Relaxed structures: amorphous SiO2/HfO2 with an oxide layer of 75% Ta and 25% Rb

Each slab has the added oxide between SiO2 below and HfO2 above. Learned potentials melted, quenched and relaxed it. DFT then relaxed only its middle, for up to 12 steps.

A slab (Hf24O112Rb2Si24Ta6), relaxed in r2SCAN:
168
Lattice="10.5 0 0 0 10.5 0 0 0 30" pbc="T T F"
O 8.393 4.509 5.402
O 8.244 7.063 5.392
O 7.973 9.884 5.477
O 0.347 5.81 5.613
O 7.394 2.097 5.744
O 5.726 4.216 5.877
O 3.001 4.612 5.906
Si 9.213 5.822 5.928
O 9.852 1.128 6.08
Si 7.237 3.66 6.181
Si 8.273 8.459 6.234
Si 8.248 0.815 6.253
O 0.649 3.451 6.324
Si 1.443 4.853 6.417
O 4.195 2.248 6.513
Si 4.308 3.884 6.6
O 9.821 8.393 6.67
Si 0.405 1.994 6.96
O 1.873 1.411 7.211
O 1.326 9.439 7.48
Si 3.43 1.327 7.601
O 9.158 5.789 7.555
O 7.431 8.527 7.649
O 3.8 10.243 7.705
O 7.784 0.582 7.807
O 7.485 3.846 7.794
O 1.698 5.361 7.947
Si 0.031 8.687 8.073
O 4.382 4.26 8.204
O 3.086 7.684 8.268
Si 2.68 9.255 8.328
O 10.147 2.132 8.356
Si 8.338 4.94 8.652
Si 7.905 9.722 8.687
Si 1.965 6.646 8.886
O 0.535 7.417 8.943
O 9.495 9.501 9.017
O 3.798 1.893 9.073
Si 4.459 3.282 9.52
O 7.375 5.925 9.485
O 9.502 4.345 9.598
Si 9.867 2.782 9.838
O 2.388 9.638 9.884
O 6.973 9.689 9.973
O 5.945 2.966 10.098
O 2.382 6.223 10.369
O 4.977 5.939 10.609
O 8.477 2.355 10.652
O 0.696 2.534 10.713
O 3.521 3.87 10.686
Si 6.554 5.999 10.871
Si 7.095 3.027 11.243
Si 3.539 5.427 11.164
O 4.66 9.484 11.161
Si 6.227 9.085 11.281
Si 3.103 9.986 11.295
O 6.723 7.521 11.482
O 2.83 1.07 11.591
O 7.069 4.638 11.696
Si 1.564 2.021 12.011
O 6.682 2.096 12.535
O 6.859 9.889 12.522
O 2.429 9.215 12.553
O 3.409 5.539 12.736
O 0.515 1.128 12.875
O 2.023 3.229 12.965
Rb 9.698 8.327 13.012
O 0.686 6.039 13.257
Si 7.129 0.743 13.355
O 8.697 0.741 13.647
O 9.666 3.288 13.794
Ta 1.873 4.923 13.904
Si 9.962 1.705 13.964
O 4.63 8.513 13.996
Rb 5.223 3.829 14.399
Ta 2.856 9.19 14.446
O 2.419 0.503 14.807
O 6.36 0.501 14.776
O 7.45 8.084 14.973
O 7.488 5.115 15.197
O 1.554 8.143 15.173
O 3.075 5.414 15.354
Ta 5.838 8.937 15.424
O 10.418 1.496 15.509
Ta 9.248 4.199 15.527
O 0.8 4.34 15.553
O 8.067 2.677 15.723
O 9.503 6.246 15.696
O 9.934 9.517 16.139
O 3.973 9.712 16.085
Ta 7.422 6.582 16.39
O 5.632 7.431 16.532
O 2.761 2.71 16.567
Hf 0.108 7.666 16.644
Ta 2.883 0.916 16.684
Hf 7.077 1.315 16.736
Si 10.241 0.456 16.753
O 5.54 2.522 16.85
Hf 2.267 4.761 17.05
O 6.388 9.899 17.099
O 9.437 4.119 17.425
O 1.229 0.458 17.462
O 8.644 7.536 17.537
O 1.628 6.68 17.585
O 9.04 0.941 17.772
O 6.703 5.458 17.84
O 3.862 0.545 18.34
O 3.865 4.404 18.321
Hf 5.733 3.413 18.611
O 0.199 8.472 18.617
O 3.801 8.14 18.711
O 6.774 1.514 18.799
Hf 5.344 9.25 18.809
O 1.282 4.416 18.946
Hf 9.81 4.297 19.324
O 6.889 8.041 19.298
Hf 2.011 7.941 19.41
Hf 8.931 8.148 19.519
O 7.572 3.838 19.603
O 9.169 6.15 19.831
Hf 8.45 1.405 19.891
Hf 6.935 5.865 19.878
O 10.051 2.458 20.057
Hf 3.015 4.251 20.173
Hf 3.187 0.749 20.257
O 4.777 2.815 20.265
O 5.081 5.809 20.319
O 9.073 10.067 20.282
O 1.832 9.78 20.392
O 2.231 2.465 20.522
O 4.99 10.046 20.575
O 1.737 6.489 20.701
O 7.257 6.984 21.562
O 9.594 8.049 21.61
O 9.097 4.069 21.916
O 3.846 4.465 22.008
O 6.477 1.083 22.117
O 9.184 1.188 22.146
O 6.375 4.53 22.127
O 3.914 7.935 22.132
Hf 10.271 9.995 22.082
O 3.864 1.085 22.168
Hf 0.423 6.554 22.334
O 1.092 4.558 22.351
Hf 5.354 2.812 22.504
Hf 5.46 6.345 22.534
Hf 0.022 2.756 22.611
O 1.164 0.899 22.675
Hf 5.261 10.024 22.846
O 1.186 8.502 22.881
Hf 8.035 7.766 23.205
O 6.059 8.293 23.335
Hf 7.946 4.458 23.529
O 9.339 6.191 23.541
O 8.774 9.666 23.644
Hf 7.814 1.145 23.682
Hf 2.64 4.561 23.653
Hf 2.739 1.281 23.814
Hf 2.88 7.907 23.79
O 3.987 2.882 24.044
O 6.708 2.897 24.012
O 6.909 6.132 24.031
O 4.065 6.173 24.053
O 1.61 6.316 24.095
O 9.183 2.815 24.163
O 1.509 2.891 24.216
O 3.441 9.862 24.239
O 6.198 0.202 24.422

A slab (Hf24O112Rb2Si24Ta6), relaxed in r2SCAN:
168
Lattice="10.5 0 0 0 10.5 0 0 0 30" pbc="T T F"
O 4.413 2.258 5.389
O 3.94 5.146 5.439
O 2.058 3.404 5.578
O 4.41 7.723 5.693
O 2.868 0.084 5.849
O 1.858 6.798 5.848
O 5.436 10.142 5.78
Si 3.628 3.621 5.923
O 9.622 7.086 5.897
Si 4.308 0.776 6.137
O 0.536 1.276 6.086
O 7.02 7.79 6.054
Si 3.434 6.524 6.175
Si 5.616 8.594 6.344
O 0.703 9.109 6.267
O 10.113 3.799 6.418
Si 0.883 2.815 6.507
O 7.891 5.193 6.527
Si 0.564 7.515 6.525
Si 8.194 6.815 6.648
Si 1.424 10.497 6.586
O 8.135 2.381 7.239
Si 8.693 3.921 7.192
O 3.928 3.719 7.512
O 4.317 1.161 7.729
O 3.536 6.479 7.785
O 1.507 2.741 8.023
O 5.439 8.671 7.961
O 0.491 7.145 8.121
O 1.609 0.13 8.208
O 8.406 7.182 8.229
O 6.822 0.281 8.257
Si 7.302 1.797 8.523
Si 4.563 2.6 8.466
O 6.127 2.892 8.564
O 8.848 4.271 8.752
Si 1.221 1.483 9.01
Si 6.03 9.64 9.111
O 10.134 1.578 9.207
Si 9.74 7.282 9.167
Si 3.638 6.515 9.398
O 5.247 6.575 9.815
O 2.82 7.857 9.933
O 9.817 8.745 9.872
O 4.078 2.676 9.967
O 7.812 1.733 10.071
O 7.069 8.922 10.117
O 4.841 10.194 10.075
Si 8.826 4.701 10.295
O 3.06 5.303 10.295
O 9.693 6.102 10.315
O 1.88 1.522 10.483
Si 9.336 1.827 10.584
O 7.311 5.032 10.792
O 9.467 3.399 11.11
Si 6.027 5.981 11.109
Si 3.152 2.253 11.195
Si 9.959 9.4 11.363
O 9.794 0.538 11.48
Si 2.371 8.091 11.477
Si 7.108 8.727 11.724
Si 4.591 10.205 11.681
O 0.926 8.813 11.811
O 2.722 3.554 12.029
Si 3.251 5.165 12.015
O 6.602 7.214 12.042
O 3.984 1.156 12.088
O 4.936 5.24 12.051
O 3.497 9.09 12.143
O 8.648 8.886 12.214
O 2.477 6.682 12.276
O 6.027 9.786 12.373
O 3.219 5.046 13.838
O 0.653 0.065 14.345
Rb 5.766 5.916 14.675
O 0.751 5.55 14.764
O 8.909 7.534 14.841
O 8.291 4.686 14.876
Rb 2.379 8.474 14.879
Ta 2.264 4.237 15.2
O 1.045 2.78 15.28
O 3.634 2.846 15.513
O 6.44 2.997 15.514
Ta 9.603 5.838 15.493
Ta 0.543 0.976 15.823
O 9.148 1.783 15.895
Ta 8.14 3.222 16.301
O 6.774 8.855 16.401
Ta 8.614 8.544 16.469
O 2.07 0.317 16.75
Ta 4.969 2.613 16.746
O 9.751 10.011 16.725
O 2.554 5.146 16.791
O 5.717 0.882 16.891
O 9.61 4.489 16.996
O 9.432 6.915 17.144
O 5.225 4.374 17.441
O 7.528 3.131 18.061
Hf 6.25 9.942 18.102
O 3.909 1.979 18.392
O 8.229 8.757 18.419
O 4.249 9.627 18.544
O 0.515 1.436 18.605
O 0.876 6.732 18.718
O 4.333 6.808 18.663
Hf 2.512 0.204 18.752
O 7.725 0.708 18.816
Hf 2.592 5.612 18.8
O 0.882 9.415 18.753
Hf 9.757 5.407 18.919
O 7.698 6.076 18.932
Hf 9.597 10.382 19.026
Hf 5.802 5.312 19.128
O 1.104 4.271 19.25
O 3.855 4.447 19.822
O 9.282 3.73 20.016
O 6.206 8.994 20.007
Hf 7.672 2.366 20.052
Hf 0.557 2.624 20.195
Hf 7.819 7.735 20.234
Hf 4.314 8.163 20.203
Hf 4.378 2.591 20.273
O 6.184 3.746 20.276
Hf 0.903 8.061 20.276
O 2.617 9.277 20.448
O 9.519 9.052 20.531
O 2.473 1.576 20.551
O 5.931 1.31 20.685
O 9.484 1.268 20.676
O 9.605 6.531 20.663
O 2.549 6.702 20.67
O 5.955 6.628 20.756
O 0.758 2.519 22.346
O 4.259 2.516 22.343
O 7.76 2.516 22.344
O 4.257 7.767 22.348
O 0.758 7.769 22.353
O 7.763 7.766 22.351
O 0.76 5.243 22.546
O 4.259 5.242 22.544
O 7.762 5.241 22.543
O 0.761 10.492 22.543
O 4.261 10.491 22.54
O 7.764 10.49 22.543
Hf 2.511 1.106 22.828
Hf 6.013 1.104 22.828
Hf 9.512 1.106 22.83
Hf 2.51 6.357 22.836
Hf 6.011 6.355 22.834
Hf 9.511 6.357 22.837
Hf 0.759 3.769 23.932
Hf 4.26 3.767 23.929
Hf 7.761 3.767 23.93
Hf 0.76 9.022 23.936
Hf 4.261 9.02 23.932
Hf 7.763 9.019 23.934
O 2.512 2.475 24.299
O 6.01 2.475 24.297
O 9.508 2.474 24.302
O 2.516 7.726 24.308
O 6.008 7.727 24.303
O 9.508 7.724 24.312
O 2.509 4.915 24.359
O 6.01 4.915 24.357
O 9.51 4.915 24.359
O 2.51 10.168 24.356
O 6.012 10.168 24.355
O 9.513 10.166 24.359

A slab (Hf24O112Rb2Si24Ta6), relaxed in r2SCAN:
168
Lattice="10.5 0 0 0 10.5 0 0 0 30" pbc="T T F"
O 0.461 9.756 5.349
O 0.655 1.933 5.454
O 9.621 7.134 5.544
O 3.019 0.403 5.782
O 9.746 4.379 5.848
Si 1.363 0.512 5.958
Si 9.87 8.713 6.042
O 8.379 9.39 6.032
Si 10.28 2.947 6.439
Si 9.252 5.818 6.492
O 5.738 10.232 6.461
Si 4.124 10.233 6.839
O 7.651 5.815 6.897
O 3.642 8.702 6.9
O 8.962 2.128 6.977
O 4.944 6.432 6.975
Si 7.14 9.61 7.089
O 2.16 6.698 7.438
O 0.056 8.493 7.495
O 1.25 0.537 7.575
Si 3.674 7.267 7.61
Si 6.43 6.566 7.69
O 0.745 3.134 7.754
O 10.139 5.967 7.848
O 6.796 8.162 7.753
Si 0.728 7.141 8.091
O 7.773 0.113 8.203
O 4.055 0.388 8.332
Si 8.644 1.46 8.429
Si 0.999 1.764 8.611
O 7.516 2.45 9.086
O 6.143 5.999 9.211
O 3.961 7.389 9.205
O 10.033 1.421 9.28
O 2.274 1.659 9.637
O 0.946 7.489 9.649
Si 3.298 0.34 9.804
O 7.984 4.796 10.235
Si 4.963 6.537 10.152
O 2.193 9.703 10.259
Si 7.236 3.344 10.391
O 5.605 3.353 10.744
O 4.045 5.378 10.749
Si 0.942 8.724 10.701
O 9.94 9.397 10.788
O 4.564 0.238 10.903
O 0.073 5.052 10.859
O 7.175 9.659 11.071
Si 9.023 5.599 11.198
O 8.691 7.192 11.168
O 5.694 7.263 11.385
O 8.199 2.645 11.511
O 2.583 3.57 11.504
Si 4.228 3.976 11.509
Si 8.569 8.82 11.511
Si 1.156 4.324 11.904
Si 5.87 10.299 11.885
O 1.174 8.113 12.188
O 0.183 3.209 12.661
Si 9.039 3.334 12.713
O 8.743 4.948 12.688
O 6.263 1.119 12.791
O 3.531 7.374 12.761
O 1.578 5.542 12.87
Si 5.113 7.574 12.871
O 5.379 9.182 13.001
O 4.666 3.974 13.054
Si 1.995 7.071 13.126
O 8.543 9.064 13.094
O 8.376 2.6 13.976
O 5.671 6.481 13.958
Si 6.965 1.743 14.143
O 1.825 7.408 14.677
O 10.204 0.124 14.839
Ta 5.011 4.848 14.765
Ta 8.751 9.606 14.936
O 6.033 2.807 15.004
Rb 2.553 10.143 14.978
O 7.38 0.564 15.137
O 3.313 5.279 15.052
O 9.594 7.862 15.359
O 6.871 8.475 15.634
Rb 0.042 2.778 16.094
O 4.255 7.479 16.341
Ta 2.448 6.723 16.408
O 5.343 4.616 16.644
O 8.252 4.077 16.926
O 1.486 5.247 16.958
O 1.27 8.035 17.038
Ta 5.787 8.384 17.04
O 8.822 9.617 17.013
Hf 6.665 2.98 17.081
O 4.816 10.04 17.072
Ta 9.764 7.893 17.208
O 8.26 6.869 17.649
O 7.765 1.748 18.341
O 5.395 1.839 18.477
O 5.888 7.016 18.536
O 3.084 6.516 18.621
O 10.285 3.921 18.722
Hf 8.587 5.043 18.702
O 6.576 9.515 18.713
O 10.33 1.108 18.814
O 3.209 3.988 18.787
O 6.612 4.21 18.821
O 10.355 6.488 18.751
O 10.236 9.083 18.847
O 3.071 9.251 18.834
O 2.958 1.152 18.852
Hf 8.527 10.485 18.947
Ta 4.644 0.04 18.983
Hf 1.461 5.066 19.075
Hf 4.827 5.185 19.069
Hf 1.382 10.333 19.345
Hf 6.678 2.533 20.217
Hf 10.137 2.542 20.289
Hf 3.231 2.59 20.318
Hf 3.132 7.783 20.304
Hf 6.62 7.907 20.285
O 8.425 3.664 20.396
Hf 10.075 7.699 20.389
O 8.37 8.944 20.436
O 4.862 9.015 20.437
O 1.435 3.59 20.547
O 4.946 3.708 20.586
O 8.3 6.405 20.574
O 4.911 1.083 20.741
O 8.343 1.107 20.738
O 1.434 6.327 20.748
O 4.819 6.399 20.739
O 1.375 8.847 20.707
O 1.375 1.1 20.853
O 3.124 2.254 22.42
O 6.626 2.255 22.421
O 10.127 2.253 22.423
O 3.127 7.504 22.418
O 6.63 7.506 22.417
O 10.13 7.506 22.416
O 3.127 4.978 22.616
O 6.625 4.977 22.615
O 10.124 4.977 22.617
O 3.126 10.227 22.613
O 6.629 10.229 22.615
O 10.127 10.226 22.617
Hf 1.376 0.841 22.904
Hf 4.878 0.842 22.902
Hf 8.378 0.842 22.906
Hf 1.376 6.091 22.901
Hf 4.877 6.093 22.902
Hf 8.374 6.091 22.903
Hf 3.126 3.505 24.005
Hf 6.624 3.505 24.005
Hf 10.125 3.505 24.007
Hf 3.126 8.755 24.003
Hf 6.628 8.756 24.003
Hf 10.127 8.753 24.004
O 1.377 2.209 24.377
O 4.876 2.209 24.375
O 8.378 2.21 24.378
O 1.376 4.651 24.428
O 4.876 4.651 24.43
O 8.373 4.651 24.431
O 1.376 7.46 24.372
O 4.879 7.461 24.373
O 8.377 7.46 24.374
O 1.377 9.9 24.43
O 4.876 9.901 24.427
O 8.376 9.902 24.432

A slab (Hf24O112Rb2Si24Ta6), relaxed in r2SCAN:
168
Lattice="10.5 0 0 0 10.5 0 0 0 30" pbc="T T F"
O 3.448 8.718 5.288
O 0.634 7.739 5.443
O 6.03 9.548 5.418
O 8.596 8.468 5.776
O 4.009 0.845 5.884
O 7.993 0.663 6.049
Si 2.166 7.961 6.014
Si 4.506 9.771 5.999
O 9.42 3.087 6.168
O 2.666 6.396 6.24
Si 7.485 9.611 6.19
O 9.349 5.873 6.259
Si 9.773 7.464 6.332
O 10.472 0.589 6.434
O 3.148 3.468 6.351
Si 9.185 1.55 6.727
Si 3.411 1.947 6.947
Si 2.521 4.906 6.948
Si 9.834 4.478 6.973
O 0.948 4.583 7.122
O 1.863 9.152 7.128
Si 1.078 0.036 7.489
O 2.069 1.305 7.605
O 4.611 9.432 7.597
O 7.209 9.273 7.753
O 10.144 7.732 7.909
O 4.399 2.02 8.244
O 8.902 1.745 8.327
O 3.348 5.159 8.305
O 9.188 4.302 8.461
Si 5.838 8.989 8.551
O 0.243 10.16 8.829
O 5.655 7.423 8.94
Si 10.397 8.624 9.245
Si 9.097 2.961 9.385
Si 3.982 2.011 9.811
Si 3.263 4.951 9.89
O 5.907 9.834 9.921
O 10.472 2.78 10.25
O 3.218 3.378 10.204
O 1.136 8.235 10.237
O 9.068 8.473 10.158
O 2.998 0.815 10.349
O 1.863 5.537 10.392
Si 5.765 6.697 10.388
O 7.902 3.002 10.489
O 7.208 5.974 10.487
O 4.549 5.654 10.573
O 5.313 1.948 10.714
O 9.819 5.648 11.089
O 5.704 7.843 11.55
Si 6.169 9.392 11.463
Si 0.854 5.588 11.642
Si 8.31 5.861 11.671
Si 8.892 8.642 11.777
Si 2.571 0.707 11.929
Si 0.246 2.726 11.85
Si 1.224 8.476 11.86
O 7.694 9.686 11.932
Si 7.859 3.048 12.13
O 1.181 1.48 12.243
O 2.347 9.604 12.238
Si 5.27 1.477 12.269
O 0.909 4.129 12.4
O 10.311 9.12 12.373
O 5.362 10.371 12.425
O 1.297 6.945 12.461
O 8.413 7.255 12.476
O 9.315 2.471 12.614
O 7.843 4.609 12.588
O 3.7 1.59 12.764
O 6.611 2.247 12.818
O 4.51 7.292 15.06
O 6.074 9.813 15.278
O 5.343 2.035 15.433
Rb 0.105 2.685 15.375
O 8.652 0.236 15.471
O 0.487 5.69 15.517
Ta 6.829 0.886 16.118
Ta 4.793 8.654 16.115
O 2.526 1.654 16.404
O 7.724 2.554 16.518
O 9.292 8.076 16.502
O 3.041 9.341 16.493
O 8.184 5.498 16.596
Rb 2.966 5.918 16.84
Ta 9.96 6.218 16.846
Ta 4.211 2.22 16.946
Ta 9.192 9.845 17.033
O 0.212 0.39 17.539
O 5.354 0.752 17.526
O 7.59 0 17.697
O 4.629 3.877 17.712
Hf 8.057 3.984 17.812
O 5.313 7.932 17.753
Hf 2.31 0.032 17.857
O 10.039 4.436 17.935
O 0.609 7.039 18.189
O 3.426 1.517 18.738
O 3.716 9.496 19.235
O 7.167 5.085 19.289
O 9.187 9.416 19.297
O 8.913 2.53 19.404
O 4.39 6.14 19.425
O 1.004 2.345 19.542
O 6.186 2.426 19.534
O 1.227 9.693 19.468
Hf 5.186 4.345 19.698
O 6.232 9.499 19.741
Hf 5.062 0.68 19.807
Hf 10.258 0.751 19.838
Ta 4.956 7.886 19.777
Hf 10.397 7.819 19.935
Hf 10.292 4.026 20.047
O 9.651 5.943 20.046
O 3.763 3.552 20.691
Hf 2.325 2.393 21.141
Hf 7.541 2.459 21.097
Hf 7.88 5.877 21.146
O 6.359 7.414 21.131
Hf 2.473 9.463 21.142
Hf 7.704 9.463 21.089
O 3.594 0.71 21.242
O 8.776 0.697 21.194
O 8.811 7.816 21.322
O 3.852 8.064 21.274
O 0.951 0.657 21.532
O 1.073 4.01 21.537
O 8.843 4.034 21.458
O 6.302 4.251 21.53
O 1.065 7.951 21.478
O 6.287 0.75 21.551
O 7.434 2.441 23.212
O 2.184 2.451 23.212
O 2.186 5.939 23.206
O 7.435 5.943 23.209
O 2.186 9.442 23.211
O 7.436 9.437 23.212
O 4.908 2.441 23.405
O 10.157 2.446 23.403
O 4.91 5.94 23.402
O 10.16 5.943 23.399
O 4.91 9.44 23.403
O 10.162 9.446 23.405
Hf 0.774 0.696 23.695
Hf 6.025 0.69 23.696
Hf 0.777 4.194 23.693
Hf 6.025 4.192 23.695
Hf 0.777 7.692 23.69
Hf 6.028 7.69 23.695
Hf 3.44 2.442 24.794
Hf 8.691 2.443 24.796
Hf 3.441 5.94 24.791
Hf 8.693 5.941 24.793
Hf 3.442 9.439 24.793
Hf 8.692 9.441 24.794
O 2.148 0.698 25.165
O 4.588 0.689 25.218
O 7.397 0.691 25.165
O 9.838 0.694 25.221
O 2.149 4.198 25.168
O 4.59 4.191 25.219
O 7.4 4.195 25.165
O 9.841 4.193 25.218
O 2.15 7.691 25.162
O 4.59 7.69 25.219
O 7.4 7.692 25.169
O 9.842 7.691 25.215

A slab (Hf24O112Rb2Si24Ta6), relaxed in r2SCAN:
168
Lattice="10.5 0 0 0 10.5 0 0 0 30" pbc="T T F"
O 6.463 9.793 5.405
O 0.962 0.732 5.458
O 8.982 10.395 5.466
O 8.366 7.775 5.643
O 3.79 0.089 5.687
O 9.45 2.54 5.707
O 7.145 3.904 5.786
O 9.337 5.275 6.016
Si 7.912 9.303 5.984
Si 9.97 1.032 6.066
O 4.889 5.607 6.089
O 4.597 8.189 6.133
Si 5.062 9.721 6.243
Si 2.286 0.317 6.323
O 4.737 3.018 6.329
Si 8.681 3.822 6.354
Si 5.747 4.28 6.521
Si 9.066 6.73 6.698
Si 4.341 6.861 6.994
O 0.046 7.358 7.028
O 1.889 9.407 7.034
O 2.49 1.681 7.196
O 2.732 6.909 7.339
Si 3.699 2.698 7.519
Si 1.471 7.931 7.592
O 7.829 9.237 7.618
O 9.979 0.842 7.682
O 5.452 10.163 7.782
O 8.748 3.639 7.974
O 8.011 6.479 7.957
O 3.157 4.156 8.059
O 6.177 4.528 8.072
O 5.326 6.929 8.304
O 4.516 2.015 8.738
O 0.675 4.201 8.698
Si 6.609 5.971 8.678
Si 6.807 9.943 8.672
O 1.151 8.127 9.139
O 7.761 0.651 9.221
Si 9.403 0.703 9.198
Si 9.769 3.581 9.22
Si 2.165 4.362 9.35
O 9.877 2.097 9.86
O 6.302 9.043 9.9
O 10.047 9.969 10.05
O 9.167 7.51 10.198
Si 0.009 8.417 10.23
Si 3.937 2.098 10.252
O 2.648 3.122 10.318
O 2.217 5.725 10.264
O 6.919 6.104 10.263
O 9.306 4.495 10.455
O 3.614 0.655 10.962
Si 8.012 6.908 11.177
O 5.093 2.455 11.365
O 0.805 7.844 11.538
Si 6.06 8.93 11.505
Si 1.636 6.436 11.653
O 4.789 8.047 11.947
Si 9.619 4.724 12.025
O 7.381 8.137 12.023
O 5.966 10.425 12.077
Si 4.763 1.001 12.15
O 0.637 5.275 12.251
O 8.612 5.957 12.359
O 2.754 6.718 12.76
O 9.392 3.398 12.895
Si 4.216 7.275 13.285
Rb 3.013 3.822 13.402
O 4.162 1.243 13.584
O 5.002 5.947 13.716
O 6.899 1.827 13.973
Ta 8.494 2.488 14.359
O 4.154 8.31 14.54
O 9.56 0.923 14.617
O 5.31 3.508 15.011
Rb 9.294 7.448 15.025
O 8.03 4.4 15.054
O 5.863 10.23 15.197
Ta 5.192 1.627 15.311
Hf 5.893 5.42 15.465
O 6.452 7.491 15.458
Si 5.395 8.725 15.6
O 3.34 1.683 16.008
O 2.095 4.225 15.976
O 8.532 2.357 16.363
Hf 9.723 0.585 16.605
O 4.676 5.524 16.947
Ta 2.338 2.871 17.038
Ta 8.566 4.256 16.953
O 10.078 5.266 17.039
O 10.261 9.271 17.04
O 0.628 1.848 17.14
O 5.776 1.827 17.062
O 4.933 8.88 17.159
O 7.168 5.355 17.352
O 3.611 3.144 18.51
O 9.109 0.73 18.614
O 1.32 7.107 18.738
O 6.497 0.032 18.823
O 1.148 3.608 18.811
O 9.047 3.57 18.792
Hf 5.447 5.683 18.774
O 6.546 7.461 18.76
O 3.964 0.161 18.894
O 9.319 7.179 18.906
Hf 5.365 1.818 19.026
O 4.092 7.277 18.986
Hf 0.169 8.765 18.986
Ta 5.28 8.973 19.049
O 1.041 0.249 19.087
O 6.13 3.719 19.095
Hf 0.087 5.517 19.114
Ta 0.126 1.945 19.324
Hf 7.916 0.176 20.307
Hf 2.706 7.118 20.348
Hf 7.907 7.298 20.334
Hf 2.683 0.152 20.4
Hf 2.786 3.685 20.355
Hf 7.724 3.773 20.402
O 6.852 5.601 20.497
O 1.633 8.857 20.514
O 6.861 1.884 20.553
O 4.125 5.289 20.616
O 1.581 5.381 20.551
O 9.381 9.088 20.639
O 1.538 1.993 20.676
O 6.774 8.981 20.66
O 9.421 1.948 20.809
O 4.097 1.984 20.803
O 9.378 5.349 20.762
O 4.149 9.004 20.783
O 8.253 0.202 22.44
O 8.253 3.698 22.441
O 8.255 7.196 22.438
O 3 0.197 22.454
O 3.001 3.686 22.461
O 3.003 7.184 22.454
O 0.278 0.198 22.65
O 5.524 0.198 22.638
O 5.525 3.696 22.644
O 0.281 7.199 22.645
O 5.527 7.194 22.634
O 0.279 3.696 22.653
Hf 4.406 1.946 22.94
Hf 9.662 1.948 22.932
Hf 4.408 5.444 22.939
Hf 9.664 5.448 22.928
Hf 4.41 8.944 22.931
Hf 9.665 8.948 22.929
Hf 1.746 0.194 24.041
Hf 6.994 0.199 24.023
Hf 1.744 3.693 24.045
Hf 6.997 3.699 24.025
Hf 1.745 7.194 24.039
Hf 6.997 7.198 24.02
O 3.037 1.939 24.418
O 8.284 1.952 24.397
O 3.036 5.443 24.413
O 8.285 5.452 24.392
O 3.037 8.94 24.402
O 8.284 8.949 24.39
O 0.593 1.946 24.469
O 5.845 1.948 24.459
O 0.593 5.448 24.465
O 5.846 5.451 24.459
O 0.594 8.946 24.467
O 5.846 8.948 24.453
